Relaxed surfaces of Li3In3SiTe4Se4 (P2)

Miller indices refer to the conventional cell with roughly a = 6.1 Å, b = 11.3 Å, c = 6.3 Å, beta = 89.1°. A slab's termination, or an adsorbate's site, needn't be the most stable one. Unless it was free, the lattice is the bulk crystal's, which may come from another functional.

A (110) slab (6 In, 6 Li, 8 Se, 2 Si and 8 Te atoms), relaxed in r2SCAN+rVV10 with the first 11 atoms held:
30
Lattice="6.3421 0 0 -0.0985 12.8642 0 0 0 24.7308" pbc="T T F"
Se 4.638 3.313 10.594
Se 1.291 10.117 10.687
In 3.122 1.292 11.265
In 6.244 8.008 11.419
Te 4.665 12.016 11.937
Te 1.536 5.901 12.182
Li 6.293 3.668 12.549
Se 1.606 1.839 13.324
Se 4.854 8.553 13.583
Li -0.099 12.857 14.038
Li 3.122 6.813 14.247
Se 1.635 4.65 7.822
Li 0.171 6.537 7.838
Se 5.045 11.321 8.012
Li 0.045 3 8.783
Te 1.479 0.679 9.131
Li 3.301 10.126 9.206
Te 4.489 7.547 9.309
Si 6.149 11.698 9.85
In 2.992 5.218 9.857
Te 1.41 10.561 14.383
Te 4.551 4.496 14.528
Si -0.034 8.71 15.349
In 3.108 2.225 15.4
In 3.573 11.049 15.959
Se 4.836 0.425 16.111
Se 1.441 7.134 16.148
In 0.339 4.787 16.158
Te 4.94 9.145 17.386
Te 1.603 2.926 17.629

A (100) slab (12 In, 12 Li, 16 Se, 4 Si and 16 Te atoms), relaxed in r2SCAN+rVV10 with the first 22 atoms held:
60
Lattice="6.3421 0 0 0 22.6381 0 0 0 26.5657" pbc="T T F"
Te 4.806 4.309 11.61
Se 1.488 7.308 11.637
Te 4.806 15.628 11.61
Se 1.488 18.627 11.637
Se 1.705 1.277 11.778
Te 4.862 9.573 11.834
Se 1.705 12.596 11.778
Te 4.862 20.892 11.834
In 3.27 2.727 13.283
In 0.099 5.8 13.283
Li 0.099 11.311 13.283
In 3.27 14.046 13.283
In 0.099 17.119 13.283
Li 0.099 22.63 13.283
Te 1.677 9.573 14.732
Te 1.677 20.892 14.732
Se 4.835 1.277 14.788
Se 4.835 12.596 14.788
Se 5.051 7.308 14.929
Se 5.051 18.627 14.929
Te 1.733 4.309 14.956
Te 1.733 15.628 14.956
Li 5.297 10.012 7.854
Se 4.687 12.433 8.426
Te 1.289 4.703 8.459
Se 5.16 7.36 8.626
Te 2.26 15.086 8.559
Te 1.46 21.039 8.58
Te 1.615 9.633 8.717
Se 4.858 1.259 8.759
Se 5.076 18.548 8.787
In 3.366 3.241 8.996
In 0.202 16.518 9.309
Li 2.827 6.888 9.463
Li 0.497 13.051 9.515
Li 3.194 17.341 10.126
Li 0.224 2.654 10.191
Si 0.011 8.365 10.222
In 3.361 11.272 10.229
Si 0.057 19.797 10.223
In 3.231 22.425 10.219
Si 0.14 8.478 16.343
In 3.308 11.106 16.346
Si 0.186 19.684 16.343
In 3.178 22.591 16.337
Li 3.345 6.022 16.44
Li 6.315 13.973 16.375
Li 6.042 1.732 17.05
Li 3.712 18.207 17.103
In 6.337 5.199 17.257
In 3.173 14.56 17.57
Se 1.464 7.229 17.779
Se 1.681 12.578 17.807
Te 4.924 20.952 17.848
Se 1.379 18.679 17.94
Te 4.279 3.767 18.007
Te 5.079 9.72 17.986
Se 1.852 1.114 18.14
Te 5.25 16.022 18.106
Li 1.243 21.331 18.712

A (110) slab (6 In, 6 Li, 8 Se, 2 Si and 8 Te atoms), relaxed in r2SCAN+rVV10 with the first 12 atoms held:
30
Lattice="6.3421 0 0 -0.0985 12.8642 0 0 0 24.8378" pbc="T T F"
In 6.244 8.008 10.384
Te 4.665 12.016 10.902
Te 1.536 5.901 11.148
Li 6.293 3.668 11.514
Se 1.606 1.839 12.289
Se 4.854 8.553 12.549
Li -0.099 12.857 13.003
Li 3.122 6.813 13.213
Te 1.48 10.64 13.452
Te 4.708 4.586 13.582
In 3.171 2.4 14.303
Si -0.049 8.832 14.303
Se 4.922 11.508 7.013
Li 4.956 1.171 7.514
Te 1.426 0.766 8.094
Te 4.73 7.462 8.088
Li 3.386 10.017 8.287
Si 6.154 11.729 8.853
Se 4.72 3.14 9.356
In 3.549 5.401 9.398
Se 1.251 10.099 9.585
In 3.063 1.267 10.294
Se 4.742 0.388 14.739
Se 1.402 7.235 15.043
In 0.566 4.721 15.411
In 3.055 11.364 15.63
Te 4.941 9.379 16.351
Te 1.561 2.323 16.576
Li 6.105 12.17 16.622
Se 1.991 12.484 17.634

A (011) slab (6 In, 6 Li, 8 Se, 2 Si and 8 Te atoms), relaxed in r2SCAN+rVV10 with the first 11 atoms held:
30
Lattice="6.1136 0 0 0.1022 12.9743 0 0 0 24.5891" pbc="T T F"
Li 6.114 9.882 10.652
Li 3.006 3.01 10.868
Te 1.474 12.158 11.159
Te 4.414 5.331 11.36
Li 3.057 7.678 11.887
Se 4.635 9.557 12.702
Se 1.623 2.808 12.992
In 3.108 11.584 13.333
In 6.114 4.815 13.491
Te 4.64 0.763 13.978
Te 1.699 6.902 14.164
Se 4.552 6.313 7.152
Se 1.713 12.62 7.377
Te 1.723 3.737 8.404
In 3.336 8.099 8.386
Te 4.659 10.506 8.353
In 0.333 1.429 8.721
In 6.053 5.707 9.184
Si 3.031 12.246 9.171
Se 4.252 0.993 9.94
Se 1.356 7.86 9.919
Si 3.011 2.552 14.851
In 5.995 8.92 14.866
Se 1.44 11.039 15.257
Se 4.538 4.183 15.437
Li 0.316 0.281 15.974
Li 3.373 6.246 16.288
Te 1.879 2.201 16.956
Li 2.803 9.963 16.981
Te 4.858 8.36 17.261

A (10-1) slab (9 In, 9 Li, 12 Se, 3 Si and 12 Te atoms), relaxed in r2SCAN+rVV10 with the first 15 atoms held:
45
Lattice="8.8797 0 0 0 11.319 0 0 0 25.3762" pbc="T T F"
Se 0.125 7.308 11.536
Se 4.408 1.277 11.554
Se 8.751 1.277 11.583
Li 2.14 2.518 11.569
In 6.58 2.727 11.569
Se 4.154 7.308 11.601
Si 2.14 8.387 11.569
Te 1.942 4.309 13.663
Te 6.422 9.573 13.716
Te 6.617 4.309 13.84
In 4.28 5.8 13.752
Li 8.719 6.093 13.752
Te 2.137 9.573 13.788
In 8.719 11.136 13.752
Li 4.28 11.311 13.752
Se 4.821 7.49 6.901
Se 0.035 1.102 7.064
Se 4.441 1.151 7.224
Se 8.661 7.218 7.212
Li 6.776 2.361 7.437
In 2.142 2.21 7.666
Si 6.68 8.033 7.769
Li 4.424 6.324 9.187
Li 0.007 0.028 9.326
Te 6.528 4.373 9.324
Te 2.419 4.359 9.372
In 0.04 5.776 9.404
Te 2.14 9.555 9.355
In 4.455 11.079 9.414
Te 6.794 9.584 9.681
Se 4.136 1.272 15.912
Se 8.656 1.344 15.867
Se 4.433 7.307 15.907
Si 6.466 8.363 15.924
In 1.982 2.751 15.975
Se 8.493 7.291 16.004
Li 6.344 2.621 16.173
In 8.284 5.286 17.64
In 3.827 10.658 17.6
Li 8.806 11.059 17.775
Li 4.197 5.799 17.923
Te 6.393 9.618 18.086
Te 1.883 4.267 18.294
Te 6.152 4.037 18.561
Te 1.849 9.664 18.963

A (10-1) slab (18 In, 18 Li, 24 Se, 6 Si and 24 Te atoms), relaxed in r2SCAN+rVV10 with the first 44 atoms held:
90
Lattice="8.8797 0 0 0 22.6381 0 0 0 27.5034" pbc="T T F"
Se 0.125 7.308 11.536
Se 0.125 18.627 11.536
Se 4.408 1.277 11.554
Se 8.751 1.277 11.583
Li 2.14 2.518 11.569
In 6.58 2.727 11.569
Se 4.154 7.308 11.601
Si 2.14 8.387 11.569
Se 4.408 12.596 11.554
Se 8.751 12.596 11.583
Li 2.14 13.837 11.569
In 6.58 14.046 11.569
Se 4.154 18.627 11.601
Si 2.14 19.706 11.569
Te 1.942 4.309 13.663
Te 6.422 9.573 13.716
Te 1.942 15.628 13.663
Te 6.422 20.892 13.716
Te 6.617 4.309 13.84
In 4.28 5.8 13.752
Li 8.719 6.093 13.752
Te 2.137 9.573 13.788
In 8.719 11.136 13.752
Li 4.28 11.311 13.752
Te 6.617 15.628 13.84
In 4.28 17.119 13.752
Li 8.719 17.412 13.752
Te 2.137 20.892 13.788
In 8.719 22.455 13.752
Li 4.28 22.63 13.752
Se 4.151 1.277 15.949
Se 8.688 1.277 15.92
Li 6.419 2.518 15.935
In 1.98 2.727 15.935
Se 4.405 7.308 15.902
Si 6.419 8.387 15.935
Se 4.151 12.596 15.949
Se 8.688 12.596 15.92
Li 6.419 13.837 15.935
In 1.98 14.046 15.935
Se 4.405 18.627 15.902
Si 6.419 19.706 15.935
Se 8.434 7.308 15.967
Se 8.434 18.627 15.967
Se 4.905 18.816 7.072
Se 8.845 12.335 7.159
Se 8.79 18.517 7.226
Se 4.408 12.408 7.287
Li 6.712 13.564 7.477
In 2.106 13.364 7.734
Si 6.832 19.377 7.753
Te 2.276 3.776 9.088
Te 6.654 4.221 9.227
Li 0.957 1.066 9.3
Te 6.564 15.668 9.309
Li 4.472 17.487 9.251
Te 2.276 20.942 9.323
Te 7.25 21.303 9.251
Te 2.115 9.619 9.423
Li 8.598 11.113 9.384
Te 2.434 15.614 9.369
In 0.085 17.025 9.441
In 4.651 10.923 9.463
Li 4.303 5.726 9.619
Te 6.697 9.239 9.553
In 0.224 5.263 9.978
In 4.734 21.819 10.13
In 3.825 10.5 17.374
In 8.335 16.582 17.526
Li 4.256 17.045 17.884
Te 1.862 20.559 17.95
In 3.908 22.242 18.04
Te 6.126 4.295 18.135
In 8.474 5.706 18.062
Te 6.444 20.938 18.081
Li 8.841 22.432 18.12
Te 1.995 4.349 18.195
Te 6.283 9.623 18.181
Li 7.602 12.385 18.203
Li 4.088 6.168 18.252
Te 1.309 9.984 18.252
Te 1.905 15.54 18.277
Te 6.283 15.095 18.415
In 6.453 2.045 19.77
Si 1.727 8.058 19.751
Li 1.847 2.244 20.027
Se 4.151 1.089 20.216
Se 8.594 1.016 20.344
Se 8.649 7.198 20.278
Se 3.654 7.497 20.431
